Relaxed structures from a DFT study of N on O's site next to a vacancy of O in GeO2 (P42/mnm)

They can include metastable forms and reference structures, such as a clean host or a free molecule. Learned potentials proposed many of the starting structures, and made any amorphous part.

A periodic cell (Ge48NO94, charge +2, net moment 1 μB), relaxed in HSE06:
143
Lattice="0 8.8155 8.5845 8.8155 0 -8.5845 0 8.8155 -8.5845" pbc="T T T"
O 7.473 7.522 -14.314
O 7.962 5.279 -12.872
Ge 6.604 6.614 -12.862
O 5.275 7.971 -12.883
O 7.982 9.649 -12.851
Ge 6.618 11.012 -12.88
Ge 4.407 8.818 -11.45
O 5.766 10.163 -11.453
O 7.468 11.865 -11.453
Ge 8.813 13.224 -11.451
Ge 8.813 4.408 -11.441
O 7.464 7.466 -11.429
Ge 8.812 8.819 -11.365
O 7.949 5.239 -9.999
Ge 6.606 6.61 -10.006
O 5.25 7.963 -10.014
O 3.537 9.669 -10.019
O 7.956 9.675 -9.985
Ge 6.608 11.023 -10.012
O 5.266 12.365 -10.01
O 7.962 14.094 -10.019
O 5.738 5.76 -8.581
O 3.022 7.485 -8.59
O 7.458 7.459 -8.577
Ge 4.406 8.826 -8.587
O 5.749 10.172 -8.582
O 3.047 11.856 -8.589
O 7.459 11.881 -8.582
Ge 4.409 13.222 -8.581
Ge 8.805 13.225 -8.587
O 5.775 14.584 -8.589
O 7.499 2.985 -8.534
Ge 6.43 2.385 -7.154
O 5.192 3.624 -7.154
O 7.945 5.237 -7.154
O 3.534 5.281 -7.154
Ge 2.225 6.59 -7.154
Ge 6.6 6.619 -7.154
O 5.24 7.963 -7.153
N 0.737 8.078 -7.154
O 3.524 9.663 -7.154
O 7.96 9.671 -7.153
Ge 2.209 11.026 -7.153
Ge 6.609 11.022 -7.153
O 5.258 12.373 -7.154
O 7.968 14.107 -7.154
Ge 6.605 15.422 -7.154
O 5.83 1.316 -5.773
O 7.499 2.985 -5.773
O 3.055 3.077 -5.726
Ge 4.368 4.447 -5.696
O 1.33 5.793 -5.717
O 5.738 5.76 -5.726
O 3.022 7.485 -5.717
O 7.458 7.459 -5.73
Ge 4.406 8.826 -5.72
O 1.294 10.158 -5.73
O 5.749 10.172 -5.725
O 3.047 11.856 -5.718
O 7.459 11.881 -5.725
Ge 4.409 13.222 -5.726
Ge 8.805 13.225 -5.72
O 5.775 14.584 -5.718
Ge 0.096 8.72 -5.532
O 3.576 0.867 -4.308
Ge 2.205 2.21 -4.301
O 5.267 3.548 -4.314
O 0.852 3.565 -4.293
O 7.949 5.239 -4.308
O 3.553 5.263 -4.273
Ge 2.231 6.584 -4.265
Ge 6.606 6.61 -4.301
O 5.25 7.963 -4.293
O 3.537 9.669 -4.288
O 7.956 9.675 -4.322
Ge 2.201 11.027 -4.278
Ge 6.608 11.023 -4.295
O 0.844 12.356 -4.298
O 5.266 12.365 -4.297
O 3.564 14.067 -4.3
Ge 2.214 15.417 -4.302
O 0.89 7.925 -4.176
O 3.061 3.06 -2.868
O 5.756 5.754 -2.868
O 7.464 7.466 -2.878
Ge 4.407 8.818 -2.857
Ge 8.812 8.819 -2.942
O 5.766 10.163 -2.854
O 3.061 11.875 -2.854
O 7.468 11.865 -2.854
Ge 4.424 13.207 -2.874
O 1.361 14.558 -2.881
O 5.756 14.569 -2.854
O 3.073 16.27 -2.881
Ge 4.424 4.392 -2.849
O 1.361 5.742 -2.842
O 3.073 7.455 -2.842
O 1.349 10.167 -2.845
O 7.981 9.649 -1.456
Ge 2.231 15.4 -1.458
O 0.89 16.74 -1.546
Ge 2.201 2.212 -1.445
O 0.844 3.54 -1.424
O 3.564 5.252 -1.423
Ge 2.214 6.601 -1.421
Ge 6.604 6.614 -1.445
O 0.857 7.958 -1.397
O 5.275 7.971 -1.424
O 3.576 9.682 -1.415
Ge 2.205 11.025 -1.422
Ge 6.618 11.013 -1.428
O 0.852 12.381 -1.429
O 5.267 12.364 -1.408
O 3.553 14.078 -1.45
O 1.294 1.343 0.007
Ge 0.018 4.415 0.006
O 1.356 5.753 0.006
O 3.062 7.459 0.006
O 7.473 7.522 0.007
Ge 0.002 8.813 0.022
Ge 4.4 8.797 0.006
O 1.356 10.173 0.007
O 3.055 11.893 0.003
Ge 4.368 13.263 -0.026
O 1.33 14.609 -0.005
O 5.83 10.132 0.05
O 0.868 3.552 1.431
O 3.558 5.257 1.431
Ge 2.208 6.607 1.431
O 5.263 7.947 1.431
O 0.858 7.958 1.431
O 3.578 9.686 1.431
Ge 2.196 11.031 1.431
O 0.852 12.391 1.431
Ge 0.002 8.813 2.84
Ge 0.018 4.415 2.856
O 1.356 5.753 2.856
O 3.062 7.46 2.856
Ge 4.4 8.798 2.856
O 1.356 10.173 2.855
O 0.857 7.958 4.259
O 1.349 10.167 5.706
Ge 0.096 8.72 8.394

A periodic cell (Ge48NO94, charge +1), relaxed in HSE06:
143
Lattice="0 8.8155 8.5845 8.8155 0 -8.5845 0 8.8155 -8.5845" pbc="T T T"
O 7.505 7.437 -14.293
Ge 8.676 8.956 -14.182
O 7.969 5.261 -12.881
O 5.267 7.956 -12.868
O 7.918 9.713 -12.774
O 7.465 7.464 -11.435
Ge 4.41 8.812 -11.44
O 5.742 10.175 -11.426
O 7.456 11.889 -11.426
O 7.966 5.258 -10.019
Ge 6.613 6.607 -10.011
O 5.242 7.946 -9.999
O 3.555 9.662 -10.011
O 7.96 9.671 -9.994
Ge 6.602 11.03 -10.009
O 5.25 12.381 -10.013
O 7.969 14.076 -10.011
O 7.475 3.044 -8.607
O 5.766 5.738 -8.583
O 7.461 7.462 -8.58
Ge 4.416 8.834 -8.578
Ge 8.812 8.819 -8.571
O 1.379 10.126 -8.6
O 5.758 10.169 -8.581
O 7.462 11.873 -8.581
Ge 8.797 13.215 -8.578
O 7.505 16.253 -8.6
O 2.991 7.497 -8.53
N 8.056 0.761 -7.154
Ge 6.692 2.124 -7.154
O 5.307 3.508 -7.154
O 3.633 5.183 -7.154
O 7.967 5.249 -7.154
Ge 2.394 6.422 -7.154
Ge 6.623 6.597 -7.154
O 5.243 7.944 -7.154
O 3.562 9.686 -7.154
O 7.957 9.674 -7.154
Ge 2.192 11.022 -7.154
Ge 6.606 11.025 -7.154
O 5.26 12.371 -7.154
O 7.945 14.069 -7.154
Ge 6.609 15.439 -7.154
O 1.319 5.825 -5.778
O 2.991 7.496 -5.778
O 5.772 1.341 -5.701
O 3.077 3.049 -5.725
O 7.475 3.044 -5.701
Ge 4.469 4.346 -5.709
O 5.766 5.738 -5.725
O 7.461 7.462 -5.728
Ge 4.416 8.834 -5.731
Ge 8.812 8.819 -5.737
O 1.379 10.126 -5.708
O 5.758 10.169 -5.727
O 3.05 11.876 -5.723
O 7.462 11.873 -5.727
Ge 4.405 13.226 -5.727
Ge 8.797 13.215 -5.731
O 5.755 14.581 -5.723
O 3.558 0.85 -4.289
Ge 6.581 2.235 -4.268
O 0.87 3.573 -4.309
O 5.261 3.554 -4.265
O 3.549 5.267 -4.325
O 7.966 5.258 -4.289
Ge 2.185 6.631 -4.305
Ge 6.613 6.607 -4.298
O 5.242 7.946 -4.309
O 0.818 7.997 -4.308
O 3.555 9.662 -4.297
O 7.96 9.671 -4.314
Ge 2.217 11.017 -4.287
Ge 6.601 11.03 -4.299
O 0.859 12.364 -4.284
O 5.25 12.381 -4.295
O 3.544 14.087 -4.292
Ge 6.614 15.414 -4.287
O 3.059 3.062 -2.867
Ge 0.003 4.406 -2.868
Ge 4.384 4.432 -2.855
O 1.342 5.774 -2.878
O 5.754 5.757 -2.867
O 3.042 7.473 -2.878
O 7.465 7.464 -2.873
Ge 4.41 8.812 -2.868
O 1.352 10.166 -2.85
O 5.742 10.176 -2.882
O 3.059 11.877 -2.857
O 7.456 11.889 -2.882
Ge 0.003 13.221 -2.856
Ge 4.384 13.247 -2.869
O 5.754 14.572 -2.857
Ge 0.005 8.811 -2.811
O 1.342 14.589 -2.846
O 3.042 16.289 -2.846
O 7.918 9.713 -1.535
Ge 6.581 11.05 -1.456
O 5.261 12.37 -1.459
Ge 2.217 2.202 -1.437
O 0.859 3.549 -1.44
O 3.544 5.272 -1.431
Ge 2.203 6.612 -1.431
Ge 6.614 6.599 -1.437
O 0.857 7.959 -1.414
O 5.267 7.956 -1.44
O 3.558 9.665 -1.435
Ge 2.208 11.018 -1.426
O 0.87 12.389 -1.414
O 3.549 14.082 -1.399
Ge 2.185 15.446 -1.419
O 0.818 16.813 -1.415
Ge 8.676 8.955 -0.127
O 3.05 3.06 0
Ge 0.002 4.402 -0.006
Ge 4.405 4.41 0.003
O 1.351 5.755 -0.001
O 5.755 5.765 0
O 3.061 7.465 -0.001
Ge 4.414 8.814 -0.006
O 1.354 10.17 0.005
O 5.772 10.156 -0.023
O 3.077 11.865 0.002
Ge 4.469 13.162 -0.014
O 1.319 14.64 0.054
O 0.846 3.537 1.43
O 3.553 5.262 1.43
Ge 2.205 6.61 1.43
O 0.853 7.963 1.43
O 5.278 7.969 1.43
O 3.567 9.664 1.43
Ge 2.218 11.008 1.43
O 0.872 12.388 1.43
Ge 0.002 4.402 2.867
O 1.351 5.755 2.862
O 3.061 7.465 2.862
Ge 4.414 8.814 2.867
O 1.354 10.17 2.856
Ge 2.203 6.612 4.292
O 0.857 7.959 4.274
Ge 2.208 11.018 4.287
Ge 0.005 8.811 5.671
O 1.352 10.166 5.711

A periodic cell (Ge48NO94, charge -1), relaxed in HSE06:
143
Lattice="0 8.8155 8.5845 8.8155 0 -8.5845 0 8.8155 -8.5845" pbc="T T T"
O 7.445 7.5 -14.288
Ge 8.807 8.815 -14.308
O 7.958 5.272 -12.87
O 7.969 9.681 -12.873
O 5.75 10.159 -11.465
O 7.47 7.466 -11.449
Ge 4.37 8.788 -11.443
O 7.47 11.871 -11.433
O 7.966 5.266 -10.02
Ge 6.612 6.618 -10.018
O 5.287 7.982 -10.027
O 3.569 9.702 -10.028
O 7.953 9.655 -10.019
Ge 6.58 10.983 -10.039
O 5.256 12.361 -10.021
O 7.966 14.095 -10.015
O 7.466 3.063 -8.585
Ge 4.427 4.393 -8.584
O 5.767 5.761 -8.585
O 3.135 7.549 -8.577
O 7.473 7.463 -8.585
Ge 4.426 8.838 -8.584
O 5.746 10.157 -8.583
O 7.426 11.795 -8.6
Ge 8.658 13.126 -8.555
Ge 2.16 6.581 -7.256
O 7.958 0.875 -7.152
Ge 6.612 2.202 -7.153
O 5.277 3.547 -7.151
O 3.564 5.236 -7.172
O 7.963 5.265 -7.153
Ge 6.611 6.619 -7.153
O 0.826 7.975 -7.17
O 7.955 9.657 -7.152
Ge 2.209 11.024 -7.151
O 5.259 12.369 -7.154
N 8.04 14.125 -7.194
Ge 6.684 15.376 -7.164
O 5.293 7.982 -7.142
O 3.57 9.706 -7.142
Ge 6.585 10.995 -7.129
O 3.05 7.464 -5.766
Ge 8.812 13.274 -5.765
O 5.759 1.349 -5.72
O 3.07 3.047 -5.721
O 7.468 3.061 -5.721
Ge 4.406 4.405 -5.727
O 1.395 5.753 -5.72
O 5.758 5.76 -5.727
O 7.474 7.46 -5.717
Ge 4.382 8.796 -5.728
O 1.348 10.172 -5.723
O 5.742 10.155 -5.707
O 7.461 11.849 -5.725
O 3.051 11.888 -5.714
Ge 4.413 13.234 -5.717
O 5.749 14.578 -5.713
Ge 6.616 2.207 -4.294
O 5.268 3.556 -4.294
O 3.57 5.266 -4.297
O 7.954 5.26 -4.29
Ge 2.22 6.621 -4.322
Ge 6.607 6.613 -4.293
O 0.861 7.973 -4.296
O 5.25 7.957 -4.293
O 3.539 9.668 -4.289
O 7.962 9.664 -4.29
Ge 2.198 11.024 -4.289
Ge 6.615 11.022 -4.293
O 0.848 12.37 -4.282
O 5.256 12.369 -4.287
O 3.551 14.078 -4.279
Ge 2.204 15.429 -4.254
Ge 6.61 15.428 -4.295
O 5.245 16.767 -4.283
O 3.05 3.069 -2.872
Ge 0.005 4.416 -2.879
Ge 4.408 4.407 -2.866
O 1.357 5.763 -2.874
O 5.758 5.757 -2.863
O 3.056 7.467 -2.87
O 7.456 7.471 -2.866
Ge 0 8.812 -2.864
Ge 4.401 8.821 -2.863
Ge 8.814 8.818 -2.859
O 5.755 10.167 -2.865
O 3.049 11.876 -2.853
O 7.466 11.877 -2.867
Ge 4.409 13.226 -2.856
O 5.756 14.577 -2.856
O 1.337 10.184 -2.848
Ge 0.004 13.241 -2.85
O 1.339 14.565 -2.846
O 3.034 16.26 -2.808
Ge 2.207 2.209 -1.433
O 0.855 3.56 -1.438
O 3.549 5.259 -1.438
Ge 2.203 6.609 -1.439
Ge 6.6 6.626 -1.433
O 0.856 7.96 -1.434
O 5.248 7.964 -1.442
O 3.551 9.664 -1.428
O 7.959 9.696 -1.44
Ge 2.21 11.019 -1.42
Ge 6.614 11.023 -1.435
O 0.864 12.426 -1.375
O 5.277 12.363 -1.434
O 3.565 14.051 -1.412
O 0.826 16.793 -1.416
Ge 2.159 15.384 -1.302
O 1.35 1.363 -0.001
O 3.056 3.07 -0.001
Ge 0 4.411 -0.004
Ge 4.409 4.416 -0.003
O 1.351 5.758 0.001
O 5.734 5.767 -0.023
O 3.054 7.46 0
O 7.421 7.522 -0.029
Ge 0 8.81 0
Ge 4.417 8.802 0.009
Ge 8.792 8.835 -0.004
O 1.347 10.156 -0.006
O 5.758 10.166 -0.002
O 3.086 11.845 -0.003
O 0.854 3.56 1.432
O 3.552 5.261 1.434
Ge 2.205 6.609 1.441
O 5.264 7.948 1.433
O 0.855 7.959 1.433
O 3.551 9.66 1.433
Ge 2.207 11.016 1.429
O 0.901 12.351 1.401
Ge 0.002 4.414 2.865
O 1.35 5.759 2.875
O 3.052 7.458 2.876
Ge 0.003 8.813 2.866
Ge 4.414 8.8 2.86
O 1.35 10.158 2.861
O 0.854 7.961 4.302
O 3.543 9.658 4.291
Ge 2.194 11.026 4.287
O 0.845 12.377 4.269
O 1.348 10.172 5.721

A periodic cell (Ge48NO94, charge +2, net moment 1 μB), relaxed in DD-r2SCAN (24.9% exact exchange):
143
Lattice="0 8.7384 8.5328 8.7384 0 -8.5328 0 8.7384 -8.5328" pbc="T T T"
O 7.408 7.459 -14.228
O 7.891 5.235 -12.795
Ge 6.546 6.555 -12.784
O 5.231 7.898 -12.804
O 7.909 9.568 -12.771
Ge 6.562 10.915 -12.8
Ge 8.736 4.37 -11.372
O 7.402 7.403 -11.36
Ge 4.369 8.74 -11.381
O 5.713 10.071 -11.383
O 7.405 11.764 -11.383
Ge 8.736 13.108 -11.381
Ge 8.735 8.741 -11.296
O 5.207 7.891 -9.953
O 3.503 9.586 -9.958
Ge 6.55 10.926 -9.95
O 7.891 13.974 -9.958
O 7.876 5.195 -9.938
Ge 6.548 6.552 -9.945
O 7.884 9.592 -9.924
O 5.223 12.254 -9.95
O 7.438 2.959 -8.482
O 5.686 5.707 -8.529
O 2.999 7.421 -8.538
O 7.397 7.397 -8.525
Ge 4.367 8.747 -8.535
O 5.696 10.08 -8.53
O 3.024 11.756 -8.537
O 7.397 11.78 -8.53
Ge 4.371 13.106 -8.529
Ge 8.729 13.11 -8.535
O 5.721 14.453 -8.537
Ge 6.378 2.36 -7.11
O 5.149 3.589 -7.11
O 3.501 5.237 -7.11
O 7.872 5.193 -7.11
Ge 2.205 6.534 -7.11
Ge 6.544 6.56 -7.11
O 5.197 7.89 -7.11
N 0.733 8.005 -7.11
O 3.49 9.58 -7.11
O 7.887 9.589 -7.11
Ge 2.19 10.93 -7.11
Ge 6.551 10.926 -7.11
O 5.215 12.262 -7.11
O 7.897 13.986 -7.11
Ge 6.546 15.286 -7.11
O 5.779 1.3 -5.738
O 7.438 2.959 -5.738
O 3.031 3.052 -5.691
Ge 4.331 4.407 -5.663
O 1.317 5.739 -5.682
O 5.686 5.707 -5.691
O 2.999 7.421 -5.682
O 7.397 7.397 -5.695
Ge 4.367 8.747 -5.685
O 1.279 10.068 -5.695
O 5.696 10.08 -5.69
O 3.024 11.756 -5.683
O 7.397 11.78 -5.69
Ge 4.371 13.106 -5.691
Ge 8.729 13.109 -5.685
O 5.721 14.453 -5.683
Ge 0.093 8.645 -5.497
O 3.543 0.862 -4.282
O 0.848 3.531 -4.267
O 5.225 3.513 -4.289
O 7.876 5.195 -4.282
Ge 6.548 6.552 -4.275
O 5.207 7.891 -4.267
O 3.503 9.586 -4.262
O 7.884 9.592 -4.296
Ge 2.183 10.931 -4.252
Ge 6.55 10.926 -4.27
O 0.84 12.245 -4.272
O 5.223 12.254 -4.27
O 3.53 13.947 -4.273
Ge 2.195 15.282 -4.276
O 3.52 5.218 -4.247
Ge 2.211 6.527 -4.238
O 0.885 7.854 -4.151
O 3.038 3.035 -2.851
O 5.703 5.7 -2.851
O 7.402 7.403 -2.86
Ge 8.735 8.741 -2.925
Ge 4.385 13.091 -2.855
O 1.346 14.428 -2.863
O 3.049 16.131 -2.863
Ge 4.385 4.353 -2.832
O 1.346 5.689 -2.824
O 3.049 7.392 -2.824
Ge 4.369 8.74 -2.839
O 1.335 10.075 -2.827
O 5.713 10.071 -2.837
O 3.038 11.774 -2.837
O 7.405 11.764 -2.837
O 5.703 14.439 -2.837
O 0.885 16.592 -1.536
Ge 2.183 2.193 -1.436
O 0.84 3.507 -1.416
O 3.53 5.208 -1.414
Ge 2.195 6.544 -1.411
Ge 6.546 6.555 -1.436
O 0.853 7.885 -1.388
O 5.231 7.898 -1.416
O 3.543 9.601 -1.406
O 7.909 9.568 -1.449
Ge 2.186 10.928 -1.412
Ge 6.562 10.915 -1.42
O 0.848 12.269 -1.42
O 5.225 12.251 -1.398
O 3.52 13.956 -1.44
Ge 2.211 15.265 -1.449
O 1.279 1.33 0.008
Ge 0.018 4.375 0.006
O 1.341 5.7 0.006
O 3.038 7.397 0.006
O 7.408 7.459 0.008
Ge 0.002 8.736 0.022
Ge 4.363 8.721 0.006
O 1.342 10.08 0.008
O 3.031 11.79 0.004
Ge 4.331 13.146 -0.025
O 1.317 14.477 -0.005
O 5.779 10.039 0.051
O 0.865 3.52 1.423
O 3.525 5.213 1.423
Ge 2.189 6.549 1.423
O 0.853 7.885 1.423
O 5.218 7.874 1.423
O 3.545 9.604 1.423
Ge 2.178 10.933 1.423
O 0.848 12.28 1.423
Ge 0.018 4.375 2.839
O 1.341 5.7 2.84
O 3.038 7.397 2.84
Ge 0.002 8.736 2.823
Ge 4.363 8.721 2.839
O 1.342 10.08 2.838
O 0.853 7.885 4.234
Ge 2.186 10.928 4.258
O 1.335 10.075 5.672
Ge 0.093 8.645 8.343

A periodic cell (Ge48NO94, charge +1), relaxed in DD-r2SCAN (24.9% exact exchange):
143
Lattice="0 8.7384 8.5328 8.7384 0 -8.5328 0 8.7384 -8.5328" pbc="T T T"
O 7.443 7.373 -14.206
Ge 8.601 8.876 -14.097
O 7.896 5.218 -12.802
O 5.223 7.885 -12.791
O 7.847 9.63 -12.697
O 7.401 7.402 -11.365
Ge 4.37 8.736 -11.371
O 5.689 10.084 -11.357
O 7.393 11.788 -11.357
O 7.893 5.216 -9.958
O 3.52 9.581 -9.951
O 5.206 12.271 -9.952
O 7.896 13.956 -9.951
Ge 6.554 6.55 -9.949
O 5.197 7.874 -9.937
O 7.886 9.59 -9.933
Ge 6.543 10.933 -9.948
O 7.41 3.022 -8.555
O 5.713 5.686 -8.53
O 2.965 7.435 -8.477
O 7.397 7.4 -8.527
Ge 8.734 8.743 -8.519
Ge 4.376 8.757 -8.525
O 1.365 10.034 -8.548
O 5.705 10.078 -8.528
O 7.399 11.772 -8.528
Ge 8.719 13.101 -8.525
O 7.443 16.112 -8.548
N 7.981 0.757 -7.11
Ge 6.629 2.109 -7.11
O 5.263 3.475 -7.11
O 3.598 5.141 -7.11
O 7.893 5.206 -7.11
Ge 2.368 6.37 -7.11
Ge 6.564 6.541 -7.11
O 5.198 7.872 -7.11
O 3.529 9.606 -7.11
O 7.884 9.592 -7.11
Ge 2.173 10.925 -7.11
Ge 6.548 10.929 -7.11
O 5.216 12.261 -7.11
O 7.871 13.948 -7.11
Ge 6.551 15.304 -7.11
O 5.717 1.328 -5.665
O 3.052 3.026 -5.69
O 7.41 3.022 -5.665
Ge 4.428 4.31 -5.675
O 5.713 5.686 -5.69
O 1.303 5.773 -5.743
O 2.965 7.435 -5.743
O 7.397 7.4 -5.693
Ge 8.734 8.743 -5.702
Ge 4.376 8.757 -5.695
O 1.365 10.034 -5.673
O 5.705 10.078 -5.692
O 3.025 11.775 -5.688
O 7.399 11.772 -5.692
Ge 4.366 13.111 -5.691
Ge 8.719 13.101 -5.695
O 5.701 14.451 -5.688
O 3.523 0.846 -4.262
Ge 2.188 2.184 -4.271
O 0.864 3.541 -4.283
O 3.512 5.226 -4.299
O 7.893 5.216 -4.262
Ge 6.554 6.55 -4.271
Ge 2.164 6.575 -4.276
O 0.814 7.924 -4.279
O 5.197 7.874 -4.283
O 3.52 9.581 -4.27
O 7.886 9.59 -4.287
Ge 2.197 10.922 -4.26
Ge 6.543 10.933 -4.273
O 0.853 12.253 -4.258
O 5.206 12.271 -4.269
O 3.51 13.967 -4.266
Ge 6.555 15.28 -4.26
Ge 6.523 2.215 -4.241
O 5.216 3.523 -4.238
O 1.327 5.721 -2.859
O 3.017 7.411 -2.859
O 7.401 7.402 -2.855
O 5.689 10.084 -2.864
O 7.393 11.788 -2.864
Ge 4.345 13.132 -2.85
O 3.034 3.039 -2.849
Ge 0.003 4.368 -2.849
Ge 4.345 4.394 -2.837
O 5.699 5.705 -2.849
Ge 0.003 8.735 -2.793
Ge 4.37 8.736 -2.849
O 1.336 10.076 -2.832
O 3.034 11.777 -2.838
Ge 0.003 13.106 -2.838
O 5.699 14.443 -2.838
O 1.327 14.459 -2.829
O 3.017 16.15 -2.829
O 7.847 9.63 -1.524
Ge 2.197 2.183 -1.428
O 0.853 3.515 -1.43
O 3.51 5.228 -1.422
Ge 6.555 6.541 -1.428
Ge 2.183 6.555 -1.421
O 0.851 7.888 -1.404
O 5.223 7.885 -1.43
O 3.523 9.584 -1.425
Ge 2.188 10.923 -1.417
Ge 6.523 10.954 -1.447
O 0.864 12.28 -1.405
O 5.216 12.261 -1.449
O 3.512 13.964 -1.389
Ge 2.164 15.313 -1.411
O 0.814 16.663 -1.408
Ge 8.601 8.876 -0.124
O 3.025 3.037 0
Ge 0.001 4.364 -0.005
Ge 4.366 4.372 0.004
O 1.336 5.702 0
O 5.701 5.713 0
O 3.036 7.403 0
Ge 4.374 8.737 -0.005
O 1.338 10.079 0.005
O 5.717 10.067 -0.023
O 3.052 11.764 0.002
Ge 4.428 13.048 -0.013
O 1.303 14.512 0.055
O 0.84 3.504 1.423
O 3.519 5.219 1.423
Ge 2.185 6.553 1.423
O 0.848 7.891 1.423
O 5.234 7.898 1.423
O 3.532 9.583 1.423
Ge 2.197 10.913 1.423
O 0.866 12.279 1.423
Ge 0.001 4.364 2.85
O 1.336 5.702 2.845
O 3.036 7.403 2.845
Ge 4.374 8.737 2.85
O 1.338 10.079 2.84
O 0.851 7.888 4.249
Ge 2.183 6.555 4.266
Ge 0.003 8.735 5.638
O 1.336 10.076 5.677

A periodic cell (Ge48NO94, charge -1), relaxed in DD-r2SCAN (24.9% exact exchange):
143
Lattice="0 8.7384 8.5328 8.7384 0 -8.5328 0 8.7384 -8.5328" pbc="T T T"
O 7.383 7.44 -14.201
Ge 8.734 8.738 -14.222
O 7.888 5.228 -12.792
Ge 6.553 6.556 -12.801
O 7.899 9.6 -12.795
O 7.409 7.403 -11.38
Ge 4.334 8.711 -11.372
O 5.698 10.067 -11.394
O 7.409 11.77 -11.364
O 7.896 5.223 -9.959
Ge 6.556 6.56 -9.958
O 5.245 7.909 -9.964
O 3.536 9.619 -9.966
O 7.883 9.573 -9.959
Ge 6.525 10.888 -9.977
O 5.214 12.251 -9.96
O 7.895 13.974 -9.955
O 7.406 3.039 -8.533
Ge 4.39 4.357 -8.532
O 5.717 5.707 -8.533
O 7.413 7.4 -8.533
O 3.108 7.482 -8.525
Ge 4.388 8.759 -8.532
O 5.695 10.067 -8.53
O 7.368 11.696 -8.549
Ge 8.59 13.018 -8.502
Ge 2.136 6.515 -7.219
O 7.889 0.869 -7.108
Ge 6.557 2.184 -7.11
O 5.234 3.515 -7.108
O 3.532 5.195 -7.129
O 7.893 5.222 -7.109
Ge 6.555 6.561 -7.11
O 0.824 7.902 -7.126
O 5.25 7.909 -7.101
O 3.538 9.622 -7.1
O 7.885 9.575 -7.108
Ge 2.191 10.929 -7.108
Ge 6.531 10.9 -7.088
O 5.217 12.259 -7.11
N 7.962 14.002 -7.15
Ge 6.62 15.248 -7.12
O 5.708 1.334 -5.685
O 3.048 3.023 -5.687
O 7.407 3.038 -5.686
Ge 4.369 4.369 -5.692
O 1.382 5.699 -5.688
O 5.707 5.707 -5.692
O 3.027 7.401 -5.733
O 7.413 7.397 -5.683
Ge 4.345 8.719 -5.694
O 1.335 10.08 -5.688
O 5.691 10.064 -5.674
O 7.402 11.747 -5.69
O 3.029 11.786 -5.68
Ge 4.375 13.119 -5.682
Ge 8.734 13.156 -5.73
O 5.695 14.45 -5.677
Ge 6.559 2.187 -4.268
O 5.227 3.523 -4.268
O 3.538 5.223 -4.271
O 7.884 5.217 -4.263
Ge 2.203 6.564 -4.299
Ge 6.551 6.555 -4.267
O 0.858 7.901 -4.27
O 5.209 7.886 -4.267
O 3.508 9.586 -4.264
O 7.892 9.582 -4.264
Ge 2.181 10.928 -4.263
Ge 6.559 10.925 -4.267
O 0.845 12.26 -4.256
O 5.214 12.259 -4.261
O 3.518 13.957 -4.253
O 5.204 16.619 -4.255
Ge 2.188 15.295 -4.225
O 3.028 3.044 -2.854
Ge 0.007 4.377 -2.862
O 1.345 5.71 -2.858
O 3.034 7.404 -2.854
Ge 4.371 4.369 -2.849
O 5.707 5.705 -2.845
O 7.396 7.409 -2.848
Ge 0.002 8.735 -2.847
Ge 4.364 8.744 -2.847
O 1.325 10.092 -2.831
O 5.704 10.076 -2.848
O 3.027 11.775 -2.835
O 7.405 11.776 -2.849
Ge 0.005 13.124 -2.832
Ge 4.371 13.112 -2.838
O 1.327 14.436 -2.826
O 5.705 14.447 -2.838
O 3.011 16.121 -2.789
Ge 2.189 2.19 -1.425
O 0.852 3.527 -1.429
O 3.516 5.215 -1.43
Ge 2.185 6.551 -1.431
Ge 6.545 6.568 -1.424
O 0.853 7.888 -1.425
O 5.206 7.893 -1.434
O 3.519 9.583 -1.42
O 7.89 9.614 -1.431
Ge 2.191 10.924 -1.411
Ge 6.558 10.927 -1.426
O 0.86 12.312 -1.367
O 5.234 12.254 -1.425
O 3.533 13.933 -1.403
O 0.826 16.643 -1.408
Ge 2.135 15.243 -1.287
O 1.337 1.349 0
O 3.033 3.046 -0.001
Ge 0.002 4.373 -0.004
Ge 4.372 4.378 -0.003
O 1.338 5.706 0.001
O 5.68 5.717 -0.024
O 3.032 7.398 0
O 7.36 7.461 -0.029
Ge 0.002 8.734 0
Ge 4.379 8.726 0.007
Ge 8.719 8.757 -0.003
O 1.335 10.065 -0.005
O 5.708 10.075 -0.002
O 3.064 11.744 -0.002
O 0.851 3.527 1.424
O 3.519 5.218 1.426
Ge 2.188 6.552 1.433
O 0.852 7.887 1.425
O 5.223 7.876 1.425
O 3.521 9.577 1.425
Ge 2.191 10.919 1.42
O 0.896 12.241 1.393
Ge 0.004 4.376 2.848
Ge 0.005 8.736 2.849
Ge 4.377 8.724 2.844
O 1.338 10.067 2.843
O 1.338 5.707 2.86
O 3.03 7.397 2.859
O 0.842 12.266 4.244
O 0.851 7.889 4.276
O 3.511 9.577 4.266
Ge 2.177 10.93 4.261
Ge 0.002 8.74 5.692
O 1.336 10.08 5.687
